Relaxed structures: Fm-3m Pd(111) on P4/mmm FePt(101)

2 cells of Pd(111) on 1 of FePt(101), with [10-1] along [010]; the film is strained by −1.0% and −3.5% in the plane and +2.5% along its normal. The learned potential PET-MAD placed the film on the substrate, for up to three pairs of terminations. DFT then relaxed up to 6 Å on each side of the interface, with the rest of the substrate held and the rest of the film rigid, and the same atoms of each slab alone.

The interface (6 Fe, 12 Pd and 6 Pt atoms), relaxed in r2SCAN+rVV10:
24
Lattice="2.7272 0 0 0 4.6038 0 0 0 38.4" pbc="T T F"
Fe 0 1.13 6.885
Pt 1.364 3.432 6.885
Pt 1.364 0.444 9.082
Fe 0 2.746 9.082
Pt 1.364 2.059 11.279
Fe 0 4.361 11.279
Fe 0 1.383 13.477
Pt 1.364 3.688 13.459
Fe 0 2.981 15.634
Pt 1.363 0.672 15.672
Pt 1.363 2.384 17.794
Fe 0 0.044 17.883
Pd 1.363 0.806 20.032
Pd 2.727 3.127 20.071
Pd 2.727 1.536 22.365
Pd 1.363 3.837 22.351
Pd 1.363 2.268 24.66
Pd 2.727 4.568 24.655
Pd 1.364 0.727 26.949
Pd 0 3.029 26.949
Pd 0.001 1.48 29.23
Pd 1.365 3.782 29.23
Pd 1.366 2.241 31.54
Pd 0.003 4.543 31.54

The slab of P4/mmm FePt(101) alone (6 Fe and 6 Pt atoms), relaxed in r2SCAN+rVV10:
12
Lattice="2.7272 0 0 0 4.6038 0 0 0 24" pbc="T T F"
Fe 0 1.13 6.507
Pt 1.364 3.432 6.507
Pt 1.364 0.444 8.704
Fe 0 2.746 8.704
Pt 1.364 2.059 10.901
Fe 0 4.361 10.901
Fe 0 1.355 13.126
Pt 1.364 3.687 13.067
Fe 0 2.891 15.155
Pt 1.364 0.615 15.385
Pt 1.364 2.879 17.331
Fe 0 0.562 17.599

The strained slab of Fm-3m Pd(111) alone (12 Pd atoms), relaxed in r2SCAN+rVV10:
12
Lattice="2.7272 0 0 0 4.6038 0 0 0 25.6" pbc="T T F"
Pd 1.371 0.797 7.074
Pd 0.008 3.099 7.074
Pd 0.003 1.508 9.382
Pd 1.367 3.811 9.382
Pd 1.364 2.22 11.658
Pd 0.001 4.521 11.66
Pd 1.364 0.642 13.936
Pd 0 2.944 13.936
Pd 0.001 1.395 16.217
Pd 1.365 3.697 16.217
Pd 1.366 2.155 18.526
Pd 0.003 4.457 18.526
